Relaxed structures from a DFT study of Mn on Ga's site at the threading screw (c-type) dislocation in GaN (P63mc)

They can include metastable forms and reference structures, such as a clean host or a free molecule. Learned potentials proposed many of the starting structures, and made any amorphous part.

The defect in the dipole's cell (Ga335MnN336, charge +2, net moment 2 μB), relaxed in r2SCAN:
672
Lattice="17.5781 -19.2567 2.5678 20.6375 19.2567 -2.5087 0 0 10.3674" pbc="T T T"
N 15.379 13.303 -1.401
N 16.967 10.537 -1.346
N 23.313 10.563 -1.305
N 24.895 13.328 -1.293
N 20.139 10.553 -1.248
N 18.545 13.316 -1.196
N 21.72 13.325 -1.164
N 20.112 16.086 -0.952
N 23.291 16.093 -0.991
Ga 13.753 8.702 -0.922
Ga 26.52 8.73 -0.884
Ga 15.348 11.453 -0.808
Ga 15.35 5.954 -0.663
Ga 24.92 5.989 -0.672
Ga 16.944 8.705 -0.689
Ga 23.328 8.728 -0.667
Ga 24.924 11.475 -0.733
Ga 20.136 8.718 -0.602
Ga 18.536 11.46 -0.625
Ga 21.73 11.47 -0.6
Ga 16.934 14.209 -0.583
Ga 18.544 5.965 -0.513
Ga 21.732 5.98 -0.513
Ga 20.126 14.212 -0.465
Ga 23.318 14.219 -0.511
Ga 16.958 3.216 -0.332
Ga 20.144 3.226 -0.281
Ga 23.321 3.245 -0.341
N 4.255 3.234 -0.244
Ga 18.515 16.956 -0.247
Ga 21.7 16.963 -0.226
Ga 12.213 0.476 -0.001
Ga 15.39 0.47 -0.019
Ga 18.57 0.471 -0.001
Ga 21.739 0.484 0.011
Ga 24.883 0.519 -0.006
N 32.816 3.224 0.025
N 7.499 3.224 0.072
Ga 2.633 2.286 0.236
N 9.305 0.32 0.278
Ga 23.382 -2.265 0.38
Ga 5.827 2.282 0.365
Ga 34.466 2.265 0.395
N 28.259 -3.166 0.474
Ga 13.832 -2.285 0.468
N 9.051 5.95 0.506
N 31.23 5.966 0.494
Ga 26.566 -2.251 0.62
Ga 31.261 2.322 0.716
N 29.57 3.227 0.693
N 10.619 8.704 0.693
N 29.657 8.732 0.741
Ga 24.979 -5.02 0.778
N 8.957 -3.152 0.773
N 10.731 3.215 0.819
N 7.431 -5.927 0.919
Ga 12.249 -5.036 0.897
Ga 10.652 -2.273 0.904
Ga 9.048 2.396 0.879
Ga 7.393 5.036 0.879
Ga 32.879 5.034 0.872
N 28.062 5.971 0.944
N 12.221 5.945 0.972
N 13.793 8.697 1.034
Ga 10.652 -7.776 1.139
Ga 26.568 -7.783 1.075
N 31.375 -3.164 1.129
Ga 8.985 7.784 1.149
N 26.486 8.734 1.071
N 15.392 11.44 1.145
Ga 28.152 -5.006 1.179
N 24.9 11.498 1.222
N 5.814 -3.166 1.318
Ga 29.707 5.046 1.344
N 15.375 5.923 1.294
N 24.904 5.955 1.283
N 16.966 8.688 1.265
N 23.315 8.721 1.286
N 18.554 11.465 1.328
Ga 29.74 -7.791 1.439
Ga 9.065 -4.995 1.358
N 13.801 3.144 1.433
N 26.499 3.173 1.357
Ga 10.582 5.038 1.393
N 18.554 5.934 1.442
N 21.732 5.948 1.441
N 20.14 8.707 1.352
N 21.726 11.481 1.353
N 16.977 14.224 1.371
N 23.308 14.253 1.443
Ga 7.477 -7.774 1.498
N 34.515 -3.166 1.506
Ga 29.732 -2.216 1.528
Ga 12.165 7.792 1.533
N 20.138 14.237 1.488
N 16.973 3.167 1.625
N 23.334 3.183 1.615
Ga 28.112 7.812 1.554
Ga 13.758 10.536 1.639
Ga 31.327 -5.039 1.671
N 7.174 -0.38 1.688
N 28.254 0.37 1.727
N 20.154 3.179 1.675
Ga 26.521 10.568 1.717
N 18.547 16.993 1.706
N 21.712 17.002 1.728
Ga 5.874 -5.037 1.785
N 4.166 -0.394 1.811
N 32.848 -0.368 1.845
Ga 26.527 5.062 1.827
Ga 15.35 7.786 1.834
Ga 15.372 13.252 1.83
Ga 7.397 -2.275 1.892
N 1.021 -0.409 1.854
N 36.059 -0.41 1.917
N 15.407 0.4 1.939
Ga 28.13 2.311 1.878
Ga 13.757 5.037 1.866
Ga 24.929 7.813 1.85
Ga 16.953 10.527 1.885
Ga 23.333 10.56 1.925
Ga 24.926 13.317 1.936
N 29.543 -0.279 2.038
N 12.243 0.319 1.963
N 18.586 0.419 1.955
N 21.775 0.425 1.968
N 24.98 0.414 1.954
Ga 18.546 7.792 1.992
Ga 21.738 7.806 1.999
Ga 20.14 10.546 1.983
Ga 18.544 13.285 2.033
Ga 32.899 -2.297 2.131
Ga 12.226 2.253 2.05
Ga 16.953 5.044 2.093
Ga 23.336 5.062 2.085
Ga 21.732 13.301 2.065
Ga 4.243 -2.285 2.193
N 2.622 2.349 2.192
Ga 20.146 5.052 2.159
Ga 23.317 16.054 2.237
N 15.397 -16.03 2.31
N 18.612 -16.025 2.254
N 17.012 -2.335 2.27
N 20.207 -2.326 2.255
N 23.413 -2.323 2.338
Ga 8.78 0.359 2.308
Ga 15.385 2.294 2.312
Ga 24.936 2.316 2.287
N 5.812 2.371 2.314
Ga 20.127 16.039 2.276
N 13.829 -2.35 2.421
Ga 18.565 2.301 2.392
Ga 21.75 2.309 2.394
N 34.441 2.343 2.353
N 17.001 -13.291 2.505
N 20.214 -13.288 2.512
N 18.611 -5.071 2.478
N 21.811 -5.063 2.528
N 18.608 -10.55 2.604
N 17.009 -7.812 2.625
N 20.212 -7.808 2.612
N 15.414 -5.076 2.575
N 26.647 -2.342 2.594
Ga 2.597 0.46 2.593
Ga 5.705 0.469 2.6
N 13.79 -13.291 2.66
N 23.428 -13.293 2.694
N 15.402 -10.552 2.683
N 21.817 -10.548 2.682
N 25.01 -5.051 2.734
Ga 13.855 -0.454 2.744
Ga 17.006 -0.452 2.692
Ga 20.18 -0.446 2.697
Ga 23.366 -0.434 2.727
Ga 34.478 0.442 2.68
Ga 31.353 0.539 2.698
Ga 37.653 0.452 2.666
N 31.236 2.419 2.686
Ga 17.018 -16.975 2.804
N 13.809 -7.81 2.791
N 23.414 -7.801 2.75
Ga 26.566 -0.435 2.752
N 8.98 2.226 2.849
N 7.433 5.039 2.833
N 32.849 5.072 2.827
N 25.016 -10.552 2.914
N 12.2 -10.537 2.913
N 12.223 -5.075 2.851
N 10.666 -2.362 2.874
N 26.602 -7.8 3.031
Ga 18.614 -3.202 2.97
Ga 21.799 -3.192 3.009
Ga 4.202 3.211 2.982
Ga 15.42 -14.226 3.131
Ga 18.608 -14.221 3.062
N 10.609 -7.768 3.096
N 28.2 -5.067 3.137
Ga 15.442 -3.209 3.056
Ga 10.807 -0.499 3.08
N 9.032 7.764 3.107
Ga 21.793 -14.221 3.15
Ga 17.017 -11.471 3.237
Ga 20.202 -11.466 3.239
Ga 17.026 -5.961 3.196
Ga 20.207 -5.953 3.176
Ga 24.995 -3.172 3.184
Ga 15.429 -8.718 3.338
Ga 18.613 -8.713 3.252
Ga 21.796 -8.708 3.319
Ga 23.388 -5.944 3.305
N 9.012 -4.979 3.321
Ga 12.295 -3.228 3.343
Ga 7.376 3.166 3.29
Ga 32.886 3.198 3.256
N 29.637 5.037 3.302
Ga 13.83 -11.467 3.391
Ga 23.384 -11.467 3.402
N 29.786 -7.8 3.395
Ga 13.85 -5.968 3.375
N 10.63 4.973 3.357
Ga 24.973 -8.711 3.534
N 7.435 -7.751 3.455
N 29.926 -2.496 3.466
N 12.206 7.756 3.491
N 28.069 7.797 3.51
Ga 12.24 -8.703 3.569
Ga 26.554 -5.956 3.599
N 31.416 -5.091 3.62
N 13.791 10.53 3.595
Ga 10.652 -11.46 3.689
Ga 10.653 -5.934 3.722
N 5.845 -4.977 3.743
Ga 28.186 -3.247 3.701
Ga 8.98 5.929 3.733
Ga 31.296 5.953 3.718
N 26.488 10.564 3.672
N 27.981 2.268 3.832
N 13.8 4.991 3.824
N 26.466 5.044 3.781
N 15.379 7.766 3.79
N 24.897 7.803 3.804
N 16.967 10.537 3.838
N 15.379 13.302 3.783
Ga 9.063 -8.693 3.903
Ga 28.149 -8.713 3.864
N 7.426 -2.16 3.853
Ga 29.652 3.226 3.925
N 18.555 7.78 3.945
Ga 10.573 8.701 3.921
N 20.139 10.552 3.936
N 23.313 10.563 3.878
N 24.894 13.328 3.891
Ga 29.749 -5.974 4.024
Ga 9.065 -3.162 3.986
N 12.253 2.189 3.998
Ga 10.607 3.168 4.043
N 16.969 5.013 4.047
N 23.308 5.039 4.038
N 21.726 7.795 3.952
Ga 29.704 8.721 3.969
N 18.546 13.313 3.988
N 21.721 13.324 4.019
Ga 7.476 -5.93 4.146
N 32.987 -2.275 4.077
N 4.253 -2.232 4.148
Ga 29.721 -0.73 4.117
N 20.142 5.027 4.112
N 24.879 2.285 4.238
Ga 12.163 5.943 4.2
Ga 28.106 5.979 4.174
N 20.115 16.085 4.232
N 23.29 16.093 4.193
N 15.387 2.248 4.266
N 18.561 2.265 4.346
N 21.73 2.275 4.347
Ga 13.753 8.702 4.262
Ga 26.52 8.73 4.3
Ga 31.395 -3.316 4.38
Ga 15.347 11.452 4.376
Ga 5.888 -3.179 4.545
N 2.642 0.501 4.546
N 5.839 0.536 4.53
Ga 15.351 5.955 4.522
Ga 24.92 5.99 4.512
Ga 16.944 8.705 4.495
Ga 23.328 8.728 4.516
Ga 24.923 11.475 4.451
N 16.972 -0.489 4.647
N 34.492 0.477 4.632
N 37.671 0.491 4.619
Ga 26.502 3.263 4.58
Ga 20.136 8.718 4.582
Ga 18.537 11.459 4.559
Ga 21.73 11.47 4.583
Ga 16.936 14.203 4.602
Ga 34.527 -3.237 4.732
N 13.762 -0.5 4.699
N 20.157 -0.482 4.651
N 23.317 -0.477 4.679
N 26.409 -0.47 4.714
N 31.3 0.367 4.663
Ga 13.761 3.21 4.661
Ga 18.544 5.966 4.671
Ga 21.732 5.98 4.671
Ga 20.126 14.212 4.719
Ga 23.318 14.219 4.673
N 17.005 -16.918 4.761
Ga 23.322 3.246 4.841
N 18.598 -3.226 4.925
Ga 7.475 -0.406 4.931
Ga 28.012 0.523 4.898
N 4.248 3.239 4.94
Ga 16.959 3.216 4.853
Ga 20.144 3.226 4.903
Ga 18.517 16.955 4.935
N 18.606 -14.177 5.016
N 15.387 -3.229 5.012
N 21.805 -3.222 4.965
Ga 4.245 -0.453 5.049
N 10.427 -0.352 5.037
Ga 21.701 16.963 4.958
N 15.405 -14.183 5.086
N 21.806 -14.172 5.104
N 20.212 -5.965 5.13
N 25.018 -3.215 5.144
Ga 1.053 -0.463 5.082
Ga 32.913 -0.536 5.069
Ga 36.087 -0.478 5.141
N 17.006 -11.444 5.19
N 20.211 -11.441 5.192
N 18.61 -8.705 5.205
N 17.003 -5.967 5.15
Ga 12.197 0.483 5.205
Ga 15.384 0.471 5.169
Ga 18.567 0.471 5.182
Ga 21.735 0.484 5.193
Ga 24.876 0.519 5.171
N 32.796 3.184 5.22
N 13.804 -11.446 5.346
N 15.403 -8.706 5.292
N 21.817 -8.707 5.273
N 13.793 -5.96 5.331
N 23.421 -5.963 5.262
N 12.156 -3.2 5.305
N 7.491 3.227 5.255
N 23.416 -11.457 5.356
N 9.24 0.417 5.403
Ga 2.629 2.288 5.42
Ga 15.42 -16.061 5.537
Ga 18.602 -16.051 5.481
N 12.199 -8.702 5.525
N 25.017 -8.719 5.491
Ga 17.006 -2.284 5.498
Ga 20.193 -2.279 5.483
N 10.609 -11.463 5.646
N 26.62 -5.957 5.559
Ga 23.379 -2.264 5.562
Ga 5.818 2.288 5.552
Ga 34.462 2.252 5.575
Ga 17.014 -13.303 5.733
Ga 20.196 -13.296 5.74
N 10.588 -5.935 5.681
Ga 18.61 -5.036 5.707
N 28.244 -3.174 5.662
Ga 13.822 -2.283 5.652
N 9.052 5.949 5.691
N 31.234 5.961 5.674
Ga 18.609 -10.545 5.834
N 28.198 -8.727 5.821
Ga 20.205 -7.789 5.841
Ga 15.426 -5.039 5.805
Ga 21.797 -5.03 5.757
Ga 26.559 -2.24 5.792
Ga 31.272 2.146 5.844
Ga 13.837 -13.301 5.89
Ga 23.381 -13.308 5.92
Ga 15.425 -10.547 5.913
Ga 21.795 -10.545 5.911
N 9.02 -8.7 5.859
Ga 17.019 -7.792 5.855
N 29.636 3.183 5.884
N 10.62 8.705 5.877
N 29.659 8.726 5.925
Ga 13.833 -7.792 6.02
Ga 23.39 -7.787 5.979
N 29.791 -5.953 5.982
Ga 24.977 -5.019 5.961
N 8.942 -3.147 5.96
N 10.735 3.215 6.016
Ga 32.869 5.005 6.045
Ga 24.979 -10.553 6.143
Ga 12.241 -10.544 6.14
N 7.428 -5.926 6.101
Ga 12.242 -5.029 6.081
Ga 10.631 -2.268 6.117
Ga 9.041 2.397 6.073
Ga 7.391 5.038 6.063
N 28.075 5.954 6.128
N 12.222 5.947 6.156
N 13.793 8.7 6.217
Ga 10.651 -7.774 6.323
Ga 26.566 -7.785 6.259
N 31.377 -3.166 6.316
Ga 8.986 7.784 6.333
N 26.489 8.726 6.255
N 15.39 11.447 6.329
Ga 28.147 -5.01 6.363
N 16.965 8.69 6.449
N 24.9 11.494 6.406
Ga 9.061 -4.995 6.543
N 5.812 -3.166 6.503
N 26.505 3.174 6.536
Ga 29.726 5.02 6.517
N 15.373 5.922 6.478
N 24.907 5.954 6.467
N 20.139 8.708 6.536
N 23.315 8.72 6.47
N 18.552 11.468 6.513
N 21.725 11.481 6.537
Ga 29.739 -7.792 6.622
N 13.799 3.138 6.622
Ga 10.584 5.038 6.584
N 18.553 5.934 6.626
N 21.732 5.948 6.625
N 16.972 14.233 6.557
N 23.308 14.252 6.627
Ga 7.477 -7.774 6.682
N 34.521 -3.177 6.691
Ga 29.73 -2.226 6.69
Ga 12.165 7.793 6.718
Ga 28.118 7.801 6.735
N 20.136 14.239 6.672
N 16.973 3.166 6.809
N 23.335 3.184 6.798
Ga 13.757 10.539 6.824
Ga 31.326 -5.043 6.855
N 7.164 -0.379 6.866
N 28.265 0.393 6.878
N 20.154 3.18 6.859
Ga 26.522 10.562 6.9
N 18.544 16.998 6.889
N 21.712 17.002 6.912
Ga 5.873 -5.036 6.968
N 1.024 -0.409 7.038
N 4.166 -0.392 7
N 32.899 -0.392 7.027
Ga 28.139 2.324 7.048
Ga 26.531 5.061 7.01
Ga 15.349 7.786 7.018
Ga 24.93 7.811 7.034
Ga 15.368 13.259 7.014
Ga 7.391 -2.263 7.081
N 36.072 -0.41 7.099
N 15.406 0.395 7.125
N 18.585 0.419 7.138
N 24.965 0.422 7.137
Ga 13.756 5.033 7.05
Ga 16.951 10.529 7.069
Ga 23.332 10.559 7.108
Ga 24.925 13.313 7.119
N 12.233 0.291 7.153
N 21.77 0.427 7.151
Ga 12.23 2.228 7.241
Ga 18.545 7.793 7.176
Ga 21.737 7.806 7.183
Ga 20.139 10.548 7.167
Ga 18.541 13.289 7.217
Ga 21.731 13.301 7.249
Ga 32.909 -2.302 7.317
N 29.47 -0.253 7.268
Ga 16.953 5.044 7.277
Ga 20.146 5.053 7.343
Ga 23.336 5.063 7.269
N 18.609 -16.024 7.437
Ga 4.243 -2.284 7.375
N 20.207 -2.326 7.439
N 2.62 2.35 7.376
Ga 23.317 16.053 7.42
N 15.393 -16.035 7.494
N 17.014 -2.337 7.453
N 23.411 -2.32 7.521
Ga 8.801 0.346 7.498
Ga 15.385 2.29 7.496
Ga 24.937 2.323 7.471
N 34.439 2.34 7.538
N 5.806 2.372 7.502
Ga 20.125 16.041 7.459
N 13.832 -2.362 7.603
Ga 18.565 2.301 7.576
Ga 21.75 2.311 7.577
N 16.999 -13.293 7.688
N 20.212 -13.286 7.695
N 18.612 -5.072 7.661
N 21.812 -5.063 7.711
N 13.785 -13.303 7.847
N 18.608 -10.551 7.787
N 17.009 -7.815 7.808
N 20.213 -7.808 7.795
N 15.417 -5.081 7.759
N 26.642 -2.329 7.771
Ga 2.599 0.461 7.777
Ga 5.714 0.469 7.783
N 23.427 -13.291 7.876
N 15.401 -10.558 7.867
N 21.817 -10.547 7.865
N 23.415 -7.8 7.934
N 25.011 -5.048 7.917
Ga 13.845 -0.463 7.924
Ga 17.005 -0.454 7.876
Ga 20.178 -0.446 7.881
Ga 23.354 -0.433 7.912
Ga 26.516 -0.434 7.945
Ga 34.489 0.436 7.864
Mn 31.416 0.534 7.918
Ga 37.659 0.452 7.85
N 31.208 2.355 7.921
Ga 17.016 -16.976 7.987
N 13.812 -7.819 7.973
N 12.231 -5.094 8.032
N 8.964 2.261 8.037
N 7.424 5.055 8.017
N 32.838 5.063 8.002
N 25.017 -10.55 8.098
N 12.2 -10.542 8.096
N 10.681 -2.424 8.073
Ga 18.607 -14.221 8.245
N 26.604 -7.795 8.215
Ga 15.445 -3.213 8.239
Ga 18.615 -3.203 8.154
Ga 21.799 -3.192 8.192
Ga 4.199 3.212 8.166
Ga 15.418 -14.231 8.314
Ga 21.792 -14.218 8.334
N 10.61 -7.776 8.28
N 28.203 -5.051 8.322
Ga 10.716 -0.542 8.274
N 9.032 7.767 8.291
Ga 17.016 -11.473 8.42
Ga 20.202 -11.465 8.422
Ga 18.614 -8.714 8.436
Ga 17.028 -5.964 8.38
Ga 20.208 -5.954 8.359
Ga 24.994 -3.17 8.366
Ga 32.882 3.196 8.435
Ga 15.431 -8.724 8.521
Ga 21.797 -8.707 8.502
Ga 23.389 -5.943 8.488
N 9.01 -4.999 8.503
Ga 12.308 -3.248 8.534
Ga 7.373 3.18 8.464
N 10.628 4.976 8.543
N 29.634 5.029 8.478
Ga 13.827 -11.476 8.574
Ga 23.384 -11.465 8.585
N 7.434 -7.758 8.639
N 29.786 -7.795 8.579
Ga 13.855 -5.978 8.558
N 29.924 -2.444 8.645
Ga 24.975 -8.709 8.718
N 12.206 7.756 8.676
N 28.069 7.795 8.691
Ga 12.241 -8.708 8.752
Ga 26.558 -5.949 8.784
N 31.411 -5.076 8.805
N 13.792 10.531 8.779
Ga 10.654 -11.468 8.873
Ga 10.657 -5.942 8.904
N 5.844 -4.985 8.926
Ga 28.188 -3.226 8.882
Ga 8.977 5.931 8.914
Ga 31.29 5.947 8.903
N 26.488 10.564 8.855
Ga 28.15 -8.711 9.048
N 7.43 -2.183 9.039
N 27.962 2.249 9.004
N 13.797 4.989 9.007
N 26.466 5.039 8.965
N 15.378 7.766 8.973
N 24.898 7.802 8.988
Ga 9.064 -8.698 9.086
Ga 29.612 3.229 9.125
N 18.555 7.78 9.129
N 21.726 7.795 9.135
Ga 10.573 8.702 9.104
Ga 29.748 -5.968 9.209
Ga 9.076 -3.183 9.159
N 12.241 2.181 9.187
Ga 10.568 3.151 9.188
N 16.969 5.013 9.231
N 23.308 5.038 9.222
Ga 29.703 8.72 9.152
Ga 7.475 -5.938 9.329
N 4.254 -2.236 9.331
N 32.978 -2.25 9.273
Ga 29.732 -0.677 9.298
N 20.142 5.027 9.296
N 15.385 2.248 9.449
N 24.878 2.282 9.422
Ga 12.159 5.94 9.383
Ga 28.104 5.98 9.357
N 18.561 2.265 9.529
N 21.73 2.274 9.53
Ga 31.388 -3.299 9.564
Ga 5.887 -3.188 9.726
N 2.649 0.499 9.73
N 5.867 0.522 9.721
N 16.978 -0.49 9.831
N 20.162 -0.482 9.835
N 31.298 0.511 9.79
N 34.49 0.488 9.823
N 37.671 0.492 9.805
Ga 13.754 3.209 9.84
Ga 26.497 3.259 9.768
N 17.004 -16.918 9.945
Ga 34.521 -3.226 9.918
N 13.778 -0.507 9.882
N 23.325 -0.477 9.864
N 26.43 -0.469 9.893
N 18.601 -3.227 10.109
N 21.808 -3.221 10.149
Ga 7.509 -0.44 10.095
Ga 28.009 0.548 10.128
N 18.604 -14.176 10.2
N 15.394 -3.232 10.196
Ga 4.255 -0.457 10.229
Ga 32.897 -0.491 10.245
N 15.402 -14.184 10.27
N 21.803 -14.169 10.288
N 17.005 -5.969 10.334
N 20.213 -5.964 10.314
N 25.023 -3.213 10.327
Ga 1.055 -0.463 10.266
Ga 36.086 -0.476 10.327
N 10.498 -0.429 10.262
N 17.006 -11.445 10.374
N 20.21 -11.439 10.375
N 18.61 -8.705 10.389
N 23.422 -5.961 10.445
N 13.801 -11.451 10.529
N 23.413 -11.451 10.54
N 15.404 -8.709 10.476
N 21.817 -8.705 10.456
N 13.798 -5.968 10.515
N 12.179 -3.218 10.497
Ga 15.419 -16.062 10.72
Ga 18.601 -16.05 10.665
N 12.199 -8.706 10.709
N 25.018 -8.716 10.674
N 26.623 -5.954 10.742
Ga 17.01 -2.285 10.682
Ga 20.195 -2.28 10.667
N 10.608 -11.468 10.83
Ga 17.012 -13.303 10.917
Ga 20.194 -13.295 10.924
N 10.592 -5.939 10.864
Ga 18.611 -5.037 10.891
Ga 21.797 -5.03 10.941
Ga 18.608 -10.545 11.018
N 9.021 -8.701 11.042
N 28.199 -8.726 11.005
Ga 17.019 -7.794 11.039
Ga 20.205 -7.788 11.025
Ga 15.428 -5.041 10.988
Ga 13.831 -13.306 11.069
Ga 23.376 -13.301 11.104
Ga 15.424 -10.551 11.096
Ga 21.793 -10.542 11.094
Ga 13.835 -7.796 11.204
Ga 23.39 -7.786 11.163
N 29.793 -5.953 11.165
Ga 24.978 -10.551 11.326
Ga 12.24 -10.547 11.324
